Relaxed structures from a DFT study of the aqueous cleavage of the Si-O bond of Si(OPO(OH)2)(OSiH3)2-OSiH3 (a cluster model of SiO2) by water; 3 further explicit waters

They can include metastable forms and fragments. Learned potentials proposed many of the starting structures.

The reactants' complex (19 H, 11 O, 1 P and 4 Si atoms, singlet), relaxed in B3LYP-D4 in a continuum of water:
35
pbc="F F F"
O -0.699 -1.129 1.525
P -1.539 0.024 1.086
O -2.831 -0.362 0.314
O -2.067 0.943 2.222
O -0.699 0.979 0.138
Si 0.631 0.823 -0.822
O 0.852 2.268 -1.498
Si 0.229 3.791 -1.664
O 1.9 0.412 0.075
Si 3.088 -0.714 0.311
O 0.361 -0.312 -1.934
Si -0.194 -0.65 -3.454
O 1.232 -0.462 3.376
O -0.242 1.769 3.793
O -2.589 -2.271 -1.339
O -0.294 -3.185 -0.251
H -2.753 -1.145 -0.364
H -1.343 1.321 2.86
H 0.133 4.435 -0.333
H -1.115 3.71 -2.282
H 1.149 4.551 -2.537
H 2.487 -2.009 0.699
H 3.853 -0.88 -0.948
H 3.976 -0.212 1.381
H -0.179 -2.118 -3.62
H -1.567 -0.121 -3.616
H 0.704 -0.015 -4.447
H 1.213 -1.086 4.117
H 0.583 -0.814 2.722
H 0.229 2.535 3.43
H 0.394 1.006 3.723
H -3.292 -2.932 -1.244
H -1.754 -2.717 -1.029
H -0.326 -2.462 0.419
H 0.47 -2.972 -0.81

The products' complex (19 H, 11 O, 1 P and 4 Si atoms, singlet), relaxed in B3LYP-D4 in a continuum of water:
35
pbc="F F F"
O 2.049 1.773 1.572
P 1.558 1.364 0.236
O 2.305 0.11 -0.309
O 1.673 2.532 -0.802
O 0.022 0.996 0.289
Si -1.042 -0.148 -0.252
O -2.46 0.224 0.401
Si -3.361 0.993 1.55
O -0.534 -1.607 0.195
Si 0.609 -2.631 0.803
O 0.391 1.609 3.678
Si -0.231 0.138 4.081
O 0.077 -2.064 -3.179
O -1.147 -0.062 -1.873
O 0.485 1.894 -3.037
O 2.215 -0.328 -2.799
H 2.272 -0.083 -1.335
H 1.011 1.672 2.905
H -2.519 1.971 2.276
H -3.896 -0.015 2.492
H -4.474 1.688 0.866
H 1.495 -3.079 -0.294
H 1.395 -1.948 1.853
H -0.104 -3.793 1.381
H 0.828 -0.812 4.51
H -1.173 0.372 5.201
H -0.968 -0.482 2.951
H 0.071 -2.922 -2.725
H -0.181 -2.255 -4.095
H -0.264 1.328 -2.744
H -0.763 -0.82 -2.392
H 1.221 2.365 -1.695
H 0.116 2.571 -3.625
H 1.547 -1.035 -2.956
H 1.777 0.483 -3.13

An intermediate (19 H, 11 O, 1 P and 4 Si atoms, singlet), relaxed in B3LYP-D4 in a continuum of water:
35
pbc="F F F"
O 3.315 1.251 0.013
P 1.895 1.656 -0.137
O 1.229 2.213 1.176
O 1.712 2.807 -1.176
O 1.003 0.473 -0.64
Si -0.329 -0.464 -0.263
O -0.379 -1.962 -0.915
Si -0.207 -3.565 -0.571
O -1.243 -0.009 1.022
Si -2.546 0.986 1.222
O -1.322 0.254 -1.468
Si -2.298 -0.453 -2.595
O 0.831 -1.298 1.169
O 3.392 -1.465 0.497
O -0.742 2.901 -1.939
O 1.118 0.518 3.206
H 1.234 1.612 1.98
H -1.015 1.965 -1.774
H -0.757 -4.312 -1.725
H -0.961 -3.919 0.655
H 1.224 -3.91 -0.397
H -2.83 1.024 2.675
H -3.729 0.459 0.501
H -2.241 2.354 0.742
H -3.102 0.633 -3.204
H -3.212 -1.443 -1.975
H -1.508 -1.12 -3.659
H 1.787 -1.448 0.899
H 0.878 -0.743 1.985
H 3.498 -0.511 0.267
H 3.562 -1.948 -0.326
H -1.283 3.432 -1.333
H 0.743 2.923 -1.494
H 0.376 0.674 3.813
H 1.905 0.438 3.769

An intermediate (19 H, 11 O, 1 P and 4 Si atoms, singlet), relaxed in B3LYP-D4 in a continuum of water:
35
pbc="F F F"
O 2.148 1.257 2.323
P 0.963 1.62 1.483
O 1.257 2.993 0.78
O -0.339 1.821 2.368
O 0.604 0.581 0.414
Si -0.618 -0.758 0.105
O -1.758 -2.03 -0.17
Si -2.237 -2.824 -1.518
O -0.323 -0.563 -1.517
Si 0.69 0.351 -2.438
O -1.778 0.178 0.898
Si -3.408 -0.119 1.052
O 0.376 -1.752 1.043
O 4.197 -1.281 -0.233
O -0.802 3.865 -0.571
O 2.722 -1.196 1.887
H 0.482 3.364 0.244
H -1.088 1.308 1.955
H -2.886 -1.925 -2.506
H -1.106 -3.519 -2.186
H -3.231 -3.847 -1.103
H 0.384 1.797 -2.33
H 2.113 0.12 -2.09
H 0.472 -0.074 -3.842
H -3.949 1.086 1.728
H -4.064 -0.264 -0.266
H -3.68 -1.301 1.9
H 2.583 -0.204 2.123
H 0.045 -2.659 1.131
H 5.009 -0.752 -0.164
H 3.696 -0.876 -0.962
H -0.775 3.495 -1.468
H -0.831 4.827 -0.697
H 1.796 -1.498 1.56
H 3.334 -1.221 1.07

An intermediate (19 H, 11 O, 1 P and 4 Si atoms, singlet), relaxed in B3LYP-D4 in a continuum of water:
35
pbc="F F F"
O -0.289 -2.877 3.22
P 0.394 -1.86 2.397
O 1.668 -2.478 1.665
O 0.917 -0.685 3.317
O -0.474 -1.229 1.281
Si -0.328 -0.497 -0.331
O -1.101 0.875 0.119
Si -1.871 1.456 1.457
O -1.164 -1.703 -1.07
Si -1.936 -3.097 -0.63
O -0.153 0.253 -2.068
Si -0.796 -0.396 -3.492
O 2.189 1.133 1.811
O 1.324 3.413 0.452
O 1.343 -0.566 -0.242
O 0.702 2.604 -2.034
H 1.911 -1.938 0.876
H 1.407 0.046 2.836
H -2.439 2.772 1.081
H -2.967 0.547 1.868
H -0.926 1.636 2.582
H -0.984 -4.043 -0.005
H -2.479 -3.684 -1.876
H -3.043 -2.803 0.309
H -2.267 -0.482 -3.412
H -0.184 -1.711 -3.762
H -0.403 0.575 -4.538
H 3.134 1.196 2.02
H 0.217 1.24 -2.077
H 0.6 3.848 0.926
H 1.597 2.657 1.022
H 2.13 0.573 1.005
H 1.83 -0.374 -1.058
H 0.924 2.897 -1.105
H 1.52 2.704 -2.546
